Relaxed surfaces of CaHf8N12Rb2 (C2/m)

Miller indices refer to the conventional cell with roughly a = 5.7 Å, b = 9.8 Å, c = 12.0 Å, beta = 99.0°. A slab's termination, or an adsorbate's site, needn't be the most stable one. Unless it was free, the lattice is the bulk crystal's, which may come from another functional.

A (001) slab (1 Ca, 8 Hf, 12 N and 2 Rb atoms), relaxed in r2SCAN:
23
Lattice="5.6683 0 0 -2.8313 4.9106 0 0 0 28.0431" pbc="T T F"
Rb 1.795 0.001 8.23
N 2.807 1.613 10.332
N -0.026 3.296 10.332
N -2.819 4.91 10.435
Hf 0.932 1.677 11.235
Hf 3.767 3.231 11.234
Hf 0.926 4.909 11.233
N 4.65 1.759 12.736
N 1.817 3.152 12.736
N 2.033 0 12.756
Ca 0 0 14.022
Hf 2.835 1.625 14.022
Hf 0.002 3.286 14.022
N 3.636 0 15.287
N 1.02 1.759 15.307
N -1.813 3.152 15.307
Hf 1.911 0.002 16.811
Hf -0.93 1.68 16.809
Hf 1.905 3.233 16.808
N 5.656 0.001 17.608
N 2.863 1.615 17.712
N 0.03 3.297 17.711
Rb 1.042 4.91 19.813

A (15-3) slab (6 Ca, 48 Hf, 72 N and 12 Rb atoms), relaxed in r2SCAN with the first 52 atoms held:
138
Lattice="13.1377 0 0 0.7252 14.986 0 0 0 26.1218" pbc="T T F"
N 5.798 10.428 11.121
N 13.402 6.199 11.256
Hf 11.878 7.902 11.305
Ca 1.612 4.212 11.384
Hf 4.484 0.522 11.462
N 2.959 2.225 11.511
N 11.288 12.982 11.647
N 6.105 13.659 11.734
Hf 12.271 11.156 11.87
Rb 8.929 14.902 11.947
Hf 2.004 7.414 11.961
N 0.726 9.237 11.995
Hf 4.879 3.675 12.063
N 3.368 5.663 12.131
N 10.942 1.187 12.193
N 5.863 1.851 12.291
N 1.024 12.36 12.353
Hf 12.651 14.348 12.421
Rb 8.601 3.122 12.537
N 3.666 8.787 12.488
Hf 2.389 10.61 12.523
Hf 5.259 6.867 12.614
N 11.425 4.365 12.75
N 6.242 5.041 12.837
N 0.708 0.812 12.973
Hf 12.321 2.515 13.022
Ca 2.78 13.811 13.1
Hf 5.652 10.121 13.179
N 4.128 11.825 13.228
N 11.732 7.595 13.363
N 6.548 8.272 13.451
Hf 12.714 5.769 13.587
Hf 2.447 2.027 13.678
N 1.17 3.85 13.712
Rb 9.373 9.515 13.664
N 3.812 0.276 13.848
Hf 6.047 13.274 13.78
N 12.11 10.786 13.91
N 7.032 11.45 14.007
N 1.467 6.973 14.069
Hf 13.095 8.962 14.138
N 4.109 3.4 14.205
Hf 2.832 5.223 14.24
Hf 5.702 1.48 14.331
Rb 9.77 12.721 14.254
N 12.594 13.964 14.467
N 7.41 14.64 14.554
N 1.877 10.411 14.69
Hf 13.49 12.114 14.738
Ca 3.224 8.424 14.817
Hf 6.096 4.734 14.896
N 4.571 6.438 14.944
Rb 7.4 10.341 7.92
Ca 13.66 14.817 7.933
N 9.873 8.636 8.175
N 2.198 13.138 8.215
N 4.319 9.611 8.285
Hf 3.578 11.465 8.32
N 12.409 5.069 8.499
Hf 10.96 7.011 8.474
N 1.66 1.438 8.649
Hf 0.489 3.371 8.637
Rb 7.751 14.05 8.639
N 10.672 0.081 8.747
N 9.998 11.89 8.842
Hf 3.787 14.495 8.827
N 5.006 12.733 8.852
N 12.616 8.063 9.044
Hf 10.958 10.136 9.044
N 2.066 4.496 9.122
Hf 0.753 6.394 9.287
N 4.535 0.901 9.368
Hf 3.483 2.622 9.429
Ca 1.161 9.575 9.485
Rb 7.626 4.856 9.603
N 12.884 11.551 9.618
Hf 11.37 13.135 9.58
N 2.484 7.513 9.878
N 4.835 4.052 9.988
Hf 3.916 5.903 10
N 10.039 3.271 10.054
Hf 11.051 1.548 10.156
Hf 4.403 9.085 10.217
Hf 1.416 12.75 10.2
N 2.949 11.074 10.342
N 10.512 6.55 10.365
N 13.528 14.586 10.353
N 12.947 2.787 10.493
N 5.362 7.185 10.513
Hf 11.358 4.629 10.637
Hf 1.106 0.955 10.849
Rb 8.162 8.366 10.759
N 3.274 14.261 10.773
Hf 4.914 12.244 10.936
N 10.951 9.724 11.052
N 12.171 2.244 15.046
N 7.03 2.919 15.109
Hf 13.039 0.402 15.303
N 2.332 13.356 15.434
Rb 9.811 4.275 15.536
Hf 3.794 11.681 15.467
Hf 6.591 8.028 15.603
N 12.607 5.469 15.653
N 4.98 9.814 15.688
N 1.85 1.582 15.829
N 7.445 6.08 15.838
N 5.315 13.007 15.886
Hf 0.441 3.572 15.986
Hf 7.053 11.174 16.044
N 7.931 9.343 16.136
Hf 4.206 14.839 16.132
Hf 0.913 6.749 16.219
N 13.097 8.571 16.175
N 2.336 5.115 16.292
N 5.075 1.145 16.542
Hf 7.414 14.384 16.594
Ca 3.653 3.045 16.739
Rb 10.311 7.894 16.733
Hf 1.314 10.041 16.762
N 13.415 11.763 16.789
N 8.241 12.556 16.788
Hf 4.071 6.247 16.915
Hf 6.977 2.464 17.13
N 5.331 4.574 17.131
N 2.729 8.103 17.071
N 7.962 0.758 17.345
N 13.652 14.889 17.319
N 3.06 11.119 17.443
Hf 1.839 13.135 17.396
Hf 4.293 9.283 17.549
Rb 10.873 13.421 17.614
Hf 6.993 5.601 17.729
N 5.537 7.577 17.684
Hf 1.196 1.195 17.873
N 0.487 3.082 17.908
N 8.061 3.976 18.024
N 3.26 14.59 17.958
Rb 10.466 2.182 18.331

A (24-3) slab (6 Ca, 48 Hf, 72 N and 12 Rb atoms), relaxed in r2SCAN with the first 55 atoms held:
138
Lattice="13.1377 0 0 2.7805 14.7403 0 0 0 26.7409" pbc="T T F"
N 12.175 4.56 11.3
N 6.183 13.622 11.441
Hf 5.322 0.433 11.451
Hf 13.538 6.111 11.548
N 2.32 7.662 11.559
N 6.685 1.984 11.7
Hf 4.059 9.047 11.795
N 5.721 10.518 11.809
N 11.869 1.319 11.854
Hf 7.708 12.009 11.99
Rb 9.044 0.08 12.089
Hf 13.158 2.928 12.147
N 1.911 4.224 12.179
N 9.087 13.543 12.302
Ca 3.667 5.845 12.373
N 14.166 12.887 12.443
N 5.424 7.466 12.566
Hf 7.314 8.763 12.598
Rb 11.428 11.61 12.656
Hf 15.545 14.421 12.755
N 1.613 1.173 12.936
N 8.603 10.371 12.891
Hf 3.276 2.644 12.95
N 13.787 9.707 13.046
N 5.014 4.028 13.186
Hf 6.934 5.579 13.197
Hf 15.15 11.258 13.294
N 3.932 12.809 13.304
N 8.297 7.13 13.445
Hf 5.671 14.193 13.54
N 4.553 0.924 13.555
N 13.481 6.465 13.599
Hf 6.539 2.415 13.736
Rb 10.656 5.226 13.834
Hf 1.632 8.074 13.893
N 3.523 9.371 13.925
N 7.918 3.949 14.048
Ca 5.279 10.992 14.118
N 12.997 3.294 14.188
N 7.036 12.612 14.311
Hf 8.926 13.909 14.343
Rb 10.259 2.016 14.402
Hf 1.239 4.828 14.5
N 7.435 0.777 14.637
N 3.225 6.319 14.681
Hf 4.887 7.79 14.696
N 12.618 0.113 14.791
N 6.626 9.175 14.932
Hf 8.546 10.726 14.942
Hf 0.844 1.664 15.039
N 2.763 3.215 15.05
N 9.909 12.276 15.19
Hf 4.502 4.599 15.286
N 6.165 6.07 15.3
N 15.093 11.612 15.345
Rb 8.944 4.773 7.714
N 3.275 3.408 8.081
Hf 4.922 4.838 8.143
N 6.307 6.266 8.176
N 11.66 5.78 8.266
Rb 8.402 1.097 8.656
Hf 13.066 7.116 8.729
N 1.647 8.498 8.728
Ca 3.167 10.266 8.705
Hf 4.468 1.949 8.807
N 5.997 3.238 8.851
N 10.927 2.611 8.988
N 5.078 11.773 9.181
N 5.078 0.038 9.324
Hf 12.229 4.077 9.27
Hf 6.709 13.061 9.397
N 1.246 5.686 9.499
Hf 2.873 7.206 9.639
Rb 10.332 10.1 9.556
N 13.29 14.259 9.685
Hf 11.826 1.016 9.84
N 4.601 8.6 9.764
N 0.689 2.588 9.925
Hf 2.301 3.898 9.881
Hf 6.294 10.031 9.894
N 4.259 5.425 10.008
N 7.833 11.578 9.974
Hf 6.139 6.868 10.065
N 13.051 10.981 10.118
Hf 14.187 12.656 10.416
Ca 1.906 0.721 10.527
N 7.471 8.471 10.535
N 3.022 13.856 10.545
N 12.59 7.712 10.587
Rb 9.827 6.522 10.726
N 3.865 2.299 10.798
Hf 5.841 3.679 10.906
Hf 13.906 9.392 10.895
N 2.773 10.743 11.132
Hf 4.219 12.276 11.101
N 7.031 5.274 11.167
Hf 8.183 7.46 15.525
Hf 3.143 13.219 15.587
Ca 4.239 1.322 15.736
Rb 12.272 10.233 15.687
N 5.122 14.584 15.712
N 9.496 9.122 15.896
N 14.659 8.382 16.015
N 5.817 3.058 16.111
Hf 7.916 4.227 16.051
N 9.013 5.879 16.383
Hf 2.838 10.015 16.435
N 4.79 11.488 16.528
Hf 6.582 12.805 16.513
N 1.213 5.237 16.576
Hf 2.609 6.816 16.63
N 8.833 2.626 16.803
N 4.368 8.24 16.758
N 8.217 14.228 16.798
Hf 7.569 1.1 16.868
Hf 6.079 9.618 16.869
Rb 11.749 6.589 16.961
N 7.719 11.144 16.993
N 0.835 2.07 17.116
Hf 2.201 3.58 17.142
Hf 9.96 12.702 17.199
N 4.003 4.898 17.481
N 11.276 14.164 17.465
Hf 1.829 0.348 17.662
Rb 11.087 1.058 17.74
Ca 5.831 6.623 17.726
N 3.084 13.683 17.686
N 7.315 8.382 17.821
Hf 9.036 9.696 17.753
N 3.625 1.794 17.978
Hf 5.209 3.12 18.036
N 10.467 11.033 18.222
N 2.746 10.653 18.328
Hf 4.078 12.106 18.386
N 5.915 13.562 18.504
Hf 4.85 0.188 18.598
Rb 13.268 12.126 18.646
N 6.28 1.602 18.781

A (11-1) slab (6 Ca, 48 Hf, 72 N and 12 Rb atoms), relaxed in r2SCAN:
138
Lattice="11.3366 0 0 1.9323 12.5953 0 0 0 30.1029" pbc="T T F"
Ca 2.197 12.386 7.843
Rb 9.264 6.786 8.429
N 4.093 11.498 8.435
N 3.15 3.948 8.537
N 8.813 3.97 8.515
N 9.772 11.391 8.488
Rb 3.763 6.727 8.718
N 1.866 9.239 8.808
N 7.47 9.156 8.895
Hf 5.754 10.21 8.884
Hf 11.377 10.16 8.919
Hf 4.897 3.087 8.97
Hf 10.547 3.115 8.979
N 0.922 1.598 9.27
N 6.635 1.732 9.452
Hf 8.262 0.388 9.592
Hf 2.704 0.374 9.71
N 12.263 11.801 9.921
N 6.531 11.78 10.033
Hf 7.74 3.557 10.146
N 11.45 4.432 10.11
N 5.76 4.456 10.096
Hf 8.524 10.327 10.121
Hf 2.087 3.535 10.157
Hf 2.87 10.274 10.207
N 10.46 9.446 10.517
N 4.798 9.462 10.47
N 3.88 2.096 10.555
N 9.569 2.115 10.551
Rb 12.306 7.134 10.93
Rb 6.754 7.173 10.976
Hf 5.638 0.857 11.108
Hf 11.284 0.856 11.12
N 9.405 12.226 11.341
N 3.73 12.222 11.381
N 2.878 4.7 11.686
N 8.547 4.707 11.708
Hf 5.74 10.733 11.902
Hf 11.377 10.763 11.902
Hf 10.49 4.038 11.968
Hf 4.84 4.054 11.959
N 1.907 9.905 12.071
N 7.595 9.909 12.075
N 0.764 2.482 12.372
N 6.41 2.51 12.411
Ca 2.828 1.352 12.708
Ca 8.481 1.363 12.672
N 4.817 0.035 13.038
N 10.474 0.04 12.99
N 5.736 5.316 13.288
N 11.413 5.307 13.279
Hf 2.845 11.194 13.406
Hf 8.504 11.194 13.402
Hf 1.95 4.425 13.53
Hf 7.612 4.425 13.53
N 4.741 10.396 13.682
N 10.421 10.404 13.669
N 3.86 3.031 14.045
N 9.542 3.032 14.014
Rb 6.629 8.005 14.226
Rb 12.312 8.005 14.194
Hf 5.682 1.741 14.258
Hf 11.345 1.754 14.252
N 1.822 0.547 14.717
N 7.493 0.547 14.703
N 2.859 5.722 14.878
N 8.523 5.73 14.875
Hf 5.702 11.645 15.034
Hf 11.363 11.656 15.032
Hf 4.748 4.851 15.071
Hf 10.41 4.862 15.069
N 1.916 10.785 15.224
N 7.589 10.777 15.228
N 1.021 3.365 15.385
N 6.686 3.365 15.4
Hf 8.498 2.171 15.845
Hf 2.835 2.158 15.851
Rb 3.8 8.503 15.909
Rb 9.483 8.502 15.877
N 4.638 0.88 16.089
N 10.319 0.881 16.058
N 5.691 6.103 16.434
N 11.371 6.111 16.421
Hf 2.825 12.082 16.573
Hf 8.5 12.082 16.573
Hf 1.93 5.313 16.697
Hf 7.608 5.313 16.701
N 4.699 11.2 16.824
N 10.376 11.191 16.815
N 3.705 3.872 17.112
N 9.362 3.877 17.065
Ca 5.698 2.549 17.431
Ca 11.352 2.56 17.395
N 2.079 1.43 17.731
N 7.769 1.402 17.692
N 2.868 6.602 18.031
N 8.517 6.598 18.027
Hf 5.621 12.469 18.135
Hf 11.272 12.453 18.144
Hf 4.735 5.745 18.2
Hf 10.371 5.774 18.201
N 1.897 11.808 18.417
N 7.565 11.8 18.395
N 1.045 4.285 18.722
N 6.707 4.281 18.762
Hf 2.896 3.056 18.983
Hf 8.541 3.055 18.995
Rb 9.358 9.335 19.127
Rb 3.806 9.374 19.173
N 10.299 1.816 19.548
N 4.61 1.796 19.552
N 11.314 7.046 19.633
N 5.652 7.061 19.586
Hf 0.756 0.377 19.946
Hf 1.905 6.233 19.895
Hf 6.439 0.355 19.956
Hf 7.588 6.181 19.982
N 4.662 12.075 19.993
N 10.352 12.051 20.007
N 9.581 4.727 20.07
N 3.848 4.706 20.182
Hf 11.475 3.538 20.393
Hf 5.917 3.524 20.511
N 7.545 2.179 20.651
N 1.921 2.314 20.833
Hf 3.633 0.796 21.123
Hf 9.283 0.825 21.133
Hf 4.735 6.347 21.183
Hf 10.358 6.297 21.218
N 8.642 7.351 21.208
N 2.909 7.269 21.295
Rb 12.349 9.78 21.385
N 6.34 5.116 21.615
N 7.299 12.537 21.588
N 12.962 12.559 21.566
N 12.019 5.01 21.668
Rb 6.848 9.721 21.674
Ca 2.578 4.122 22.26

A (15-3) slab (6 Ca, 48 Hf, 72 N and 12 Rb atoms), relaxed in r2SCAN with the first 51 atoms held:
138
Lattice="13.1377 0 0 0.7252 14.986 0 0 0 26.065" pbc="T T F"
N 10.982 9.752 11.16
N 5.798 10.428 11.248
N 13.402 6.199 11.384
Hf 11.878 7.902 11.432
Ca 1.612 4.212 11.511
Hf 4.484 0.522 11.59
N 2.959 2.225 11.638
N 11.288 12.982 11.774
N 6.105 13.659 11.862
Hf 12.271 11.156 11.997
Hf 2.004 7.414 12.088
N 0.726 9.237 12.123
Rb 8.929 14.902 12.074
Hf 4.879 3.675 12.19
N 10.942 1.187 12.321
N 3.368 5.663 12.259
N 5.863 1.851 12.418
N 1.024 12.36 12.48
Hf 12.651 14.348 12.549
N 3.666 8.787 12.616
Rb 8.601 3.122 12.664
Hf 5.259 6.867 12.741
Hf 2.389 10.61 12.65
N 11.425 4.365 12.877
N 6.242 5.041 12.965
N 0.708 0.812 13.1
Hf 12.321 2.515 13.149
Ca 2.78 13.811 13.228
Hf 5.652 10.121 13.307
N 4.128 11.825 13.355
N 11.732 7.595 13.491
N 6.548 8.272 13.578
Hf 12.714 5.769 13.714
Hf 2.447 2.027 13.805
N 1.17 3.85 13.84
Rb 9.373 9.515 13.791
Hf 6.047 13.274 13.907
N 3.812 0.276 13.975
N 12.11 10.786 14.037
N 7.032 11.45 14.135
N 1.467 6.973 14.197
N 4.109 3.4 14.333
Hf 13.095 8.962 14.265
Hf 2.832 5.223 14.367
Rb 9.77 12.721 14.381
Hf 5.702 1.48 14.458
N 12.594 13.964 14.594
N 7.41 14.64 14.681
N 1.877 10.411 14.817
Ca 3.224 8.424 14.944
Hf 13.49 12.114 14.866
Ca 13.125 0.024 7.932
N 11.993 2.12 8.015
Hf 10.799 3.68 8.034
Rb 7.394 10.437 8.029
N 2.215 13.182 8.331
N 9.82 8.695 8.364
N 4.29 9.613 8.417
Hf 3.568 11.473 8.455
N 12.259 4.963 8.641
Hf 10.876 7.083 8.596
N 1.775 1.415 8.843
Hf 0.51 3.136 8.84
Rb 7.803 14.154 8.78
N 9.962 11.882 8.986
N 5.008 12.721 8.998
Hf 3.815 14.496 8.989
N 12.625 8.008 9.112
N 2.089 4.56 9.22
Hf 10.975 10.19 9.166
Hf 0.784 6.343 9.385
N 9.807 0.081 9.463
N 4.575 0.898 9.528
Hf 3.527 2.624 9.563
Ca 1.158 9.551 9.598
N 12.895 11.533 9.734
Hf 11.257 13.194 9.759
N 10.167 3.4 9.873
Rb 7.541 5.155 9.894
N 2.44 7.509 10.008
N 4.864 4.071 10.129
Hf 3.889 5.882 10.114
Hf 11.058 1.396 10.193
Hf 4.396 9.078 10.344
Hf 1.351 12.759 10.263
N 13.403 14.664 10.319
N 10.514 6.56 10.543
N 2.923 11.098 10.465
N 5.347 7.192 10.626
N 13.06 2.796 10.773
Hf 11.451 4.737 10.863
Rb 8.15 8.536 10.873
N 3.263 14.265 10.93
Hf 1.121 0.962 11.035
Hf 4.906 12.243 11.069
Hf 6.068 4.685 15.036
N 4.524 6.451 14.994
N 12.186 2.208 15.233
N 7.01 2.88 15.272
Hf 13.125 0.361 15.676
Rb 9.791 4.198 15.739
Hf 6.589 8.001 15.723
Hf 3.764 11.713 15.671
N 2.304 13.394 15.695
N 1.93 1.509 15.763
N 12.582 5.462 15.751
N 4.985 9.834 15.847
Hf 0.458 3.548 16.002
N 7.415 6.048 15.976
N 5.258 13.06 16.006
Hf 4.123 14.958 15.965
N 7.94 9.314 16.244
Hf 7.034 11.125 16.163
N 13.08 8.56 16.305
N 2.331 5.163 16.409
Hf 0.891 6.716 16.351
N 4.938 1.105 16.696
Hf 7.31 14.354 16.728
Rb 10.295 7.796 16.809
Hf 1.33 9.959 16.881
N 13.361 11.693 16.928
Hf 4.06 6.231 17.001
N 8.151 12.536 16.961
Ca 3.331 2.979 17.19
N 5.269 4.549 17.249
N 2.714 8.132 17.192
Hf 6.884 2.442 17.303
N 7.84 0.723 17.53
N 3.042 11.103 17.632
Hf 1.553 13.022 17.586
N 13.631 14.681 17.558
Hf 4.298 9.271 17.695
N 5.525 7.558 17.803
Rb 10.772 13.331 17.772
N 1.089 3.37 17.875
Hf 6.935 5.567 17.863
N 7.992 3.936 18.176
Rb 10.501 1.94 18.393

A (15-2) slab (6 Ca, 48 Hf, 72 N and 12 Rb atoms), relaxed in r2SCAN:
138
Lattice="13.8965 0 0 6.4717 13.536 0 0 0 26.6829" pbc="T T F"
N 10.874 1.31 7.885
Rb 10.808 7.061 7.978
N 2.147 0.511 8.161
Hf 9.252 12.024 8.33
N 9.573 9.988 8.437
Rb 12.803 10.729 8.443
N 15.061 6.539 8.546
Hf 17.622 12.986 8.5
Hf 3.019 5.556 8.607
N 3.603 3.614 8.673
N 12.14 4.407 8.672
Ca 4.595 8.618 8.674
N 18.188 10.891 8.674
Hf 3.928 1.315 8.968
Hf 12.195 2.376 8.951
N 4.898 6.28 9.222
N 10.9 12.773 9.163
N 19.447 13.473 9.386
Hf 13.853 4.888 9.46
Rb 8.638 1.921 9.611
Hf 5.521 4.047 9.633
Hf 6.024 11.253 9.651
Hf 0.995 0.702 9.816
N 5.759 2.034 9.752
N 14.297 2.778 9.786
N 15.246 9.849 9.799
N 6.577 9.153 9.857
Hf 7.08 6.908 10.136
N 8.135 11.924 10.09
Hf 15.477 7.923 10.212
N 7.342 4.851 10.281
Hf 8.865 9.651 10.259
N 16.754 12.866 10.327
N 16.287 5.683 10.616
Hf 16.84 10.751 10.623
Ca 2.522 3.431 10.741
N 8.889 7.575 10.81
N 3.087 1.161 10.92
Rb 10.316 4.902 10.865
N 11.67 2.177 10.984
N 17.554 8.471 11.039
Hf 10.38 12.511 11.182
Hf 11.892 0.16 11.377
Hf 4.145 6.366 11.398
N 13.416 4.985 11.482
N 10.387 10.48 11.509
N 19.099 11.237 11.527
N 4.809 4.163 11.626
Hf 5.433 1.764 11.8
Hf 13.354 2.921 11.911
Hf 5.718 9.169 11.901
N 6.237 6.99 12.003
Rb 13.363 10.451 11.99
N 12.039 13.257 12.14
N 14.145 0.79 12.175
N 14.865 7.823 12.181
Hf 6.963 4.57 12.364
Ca 7.277 11.987 12.38
Hf 15.017 5.784 12.528
N 7.118 2.542 12.692
N 16.38 10.673 12.739
Rb 15.003 13.46 12.68
N 7.696 9.639 12.812
Hf 8.507 7.516 12.892
Hf 2.239 1.295 12.987
N 1.841 3.427 12.967
Hf 16.532 8.677 13.175
N 8.569 5.482 13.296
N 9.316 12.684 13.316
N 3.304 6.222 13.367
N 17.948 13.423 13.387
Hf 9.984 10.228 13.508
N 4.307 1.942 13.716
Hf 3.909 4.075 13.696
Hf 18.01 11.39 13.791
N 10.136 8.232 13.944
N 4.924 9.266 13.871
N 12.926 2.827 13.991
Rb 11.513 5.446 14.003
Hf 11.499 13.122 14.155
Hf 13.081 0.799 14.319
Ca 5.343 6.918 14.303
N 5.899 4.58 14.508
N 14.478 5.648 14.543
N 11.651 11.083 14.502
Rb 13.153 8.455 14.693
N 6.383 11.915 14.68
Hf 6.69 2.448 14.771
Hf 6.902 9.736 14.782
Hf 14.612 3.605 14.883
N 1.339 1.207 15.057
N 6.629 0.385 15.201
N 7.418 7.668 15.156
N 16.129 8.426 15.174
Hf 8.153 5.209 15.306
Hf 8.475 12.54 15.285
Hf 16.136 6.395 15.501
N 8.962 10.435 15.644
N 8.374 3.193 15.699
Rb 9.729 0.467 15.818
N 3.061 4.208 15.763
Ca 3.626 1.938 15.942
N 17.627 11.33 15.873
Hf 9.676 8.155 16.06
N 10.23 13.223 16.067
N 12.702 0.518 16.401
N 9.763 6.039 16.356
Hf 17.651 9.254 16.424
Hf 11.039 10.983 16.471
Hf 19.437 11.998 16.547
N 4.484 6.982 16.593
N 6.042 9.752 16.826
N 5.747 2.592 16.897
N 14.285 3.336 16.931
Hf 5.153 4.668 16.867
N 11.27 9.056 16.884
Hf 6.596 7.653 17.032
Hf 14.524 1.323 17.05
Rb 11.407 3.448 17.072
Hf 6.191 0.482 17.223
N 7.069 5.433 17.297
N 15.616 6.133 17.52
N 7.722 12.625 17.461
Hf 7.85 2.993 17.732
Hf 2.22 4.055 17.715
N 7.904 0.963 18.011
N 2.545 1.756 18.01
N 8.329 8.014 18.009
Ca 8.025 10.287 18.009
N 11.455 12.367 18.137
Hf 9.601 13.35 18.076
Hf 8.894 5.919 18.183
Rb 13.713 8.176 18.24
N 16.944 8.917 18.246
Hf 3.368 6.882 18.353
N 4.001 4.858 18.522
Rb 15.708 11.845 18.705
N 9.17 4.06 18.798

A (201) slab (4 Ca, 32 Hf, 48 N and 8 Rb atoms), relaxed in r2SCAN with the first 37 atoms held:
92
Lattice="9.8161 0 0 4.9081 13.0009 0 0 0 26.294" pbc="T T F"
N 4.908 12.525 11.183
N 8.057 12.46 11.383
N 11.575 12.46 11.383
Hf 6.556 10.746 11.637
Hf 13.076 10.746 11.637
Hf 9.816 10.723 11.686
N 4.908 4.376 12.167
N 8.166 4.455 12.223
N 11.467 4.455 12.223
Rb 3.282 7.007 12.215
Rb 6.534 7.007 12.215
N 8.166 9.558 12.207
N 11.467 9.558 12.207
N 4.908 9.638 12.262
Hf 9.816 3.291 12.744
Hf 3.26 3.268 12.793
Hf 6.556 3.268 12.793
N 1.759 1.554 13.047
N 8.057 1.554 13.047
N 4.908 1.488 13.247
Ca 0 0 13.539
Hf 3.266 0 13.539
Hf 6.55 0 13.539
N 9.816 11.512 13.831
N 6.667 11.447 14.031
N 12.965 11.447 14.031
Hf 4.908 9.71 14.334
Hf 8.168 9.733 14.285
Hf 11.464 9.733 14.285
N 9.816 3.363 14.816
N 3.257 3.443 14.871
N 6.559 3.443 14.871
Rb 8.19 5.994 14.863
Rb 11.442 5.994 14.863
N 3.257 8.545 14.856
N 6.559 8.545 14.856
N 9.816 8.625 14.911
N 4.908 3.268 8.02
Ca 9.816 2.325 8.236
Hf 3.407 1.996 8.421
Hf 6.409 1.996 8.421
N 1.725 0.549 8.722
N 8.091 0.549 8.722
N 4.908 0.57 8.724
Rb 7.694 8.087 8.898
Rb 11.938 8.087 8.898
N 9.816 4.557 8.995
Hf 4.908 11.984 9.19
Hf 8.15 11.967 9.304
Hf 11.483 11.967 9.304
N 6.547 10.741 9.499
N 13.085 10.741 9.499
N 9.816 10.767 9.531
N 3.206 5.613 9.709
N 6.61 5.613 9.709
Hf 4.908 4.563 9.919
Hf 1.711 4.409 10.173
Hf 8.105 4.409 10.173
N 3.069 2.602 10.325
N 6.747 2.602 10.325
N 9.816 2.399 10.689
Hf 1.589 1.136 10.969
Hf 8.227 1.136 10.969
Ca 4.908 1.168 11.039
Hf 1.615 2.291 15.422
Hf 8.202 2.291 15.422
Hf 4.908 2.31 15.467
N 3.19 0.618 15.724
N 6.626 0.618 15.724
N 9.816 0.585 15.838
Hf 6.569 11.797 16.315
Hf 13.064 11.797 16.315
Ca 9.816 11.875 16.302
N 4.908 10.509 16.408
N 8.07 10.405 16.514
N 11.562 10.405 16.514
Hf 6.563 8.641 16.919
Hf 9.816 8.65 16.938
Hf 13.069 8.641 16.919
N 8.177 7.566 17.377
N 11.455 7.566 17.377
N 1.612 2.498 17.469
N 8.204 2.498 17.469
N 4.908 2.172 17.601
N 4.908 7.698 17.597
Hf 3.051 1.212 17.793
Hf 6.765 1.212 17.793
Hf 9.816 0.997 17.854
Rb 2.927 5.21 18.21
Rb 6.89 5.21 18.21
N 6.598 12.766 18.168
N 13.035 12.766 18.168
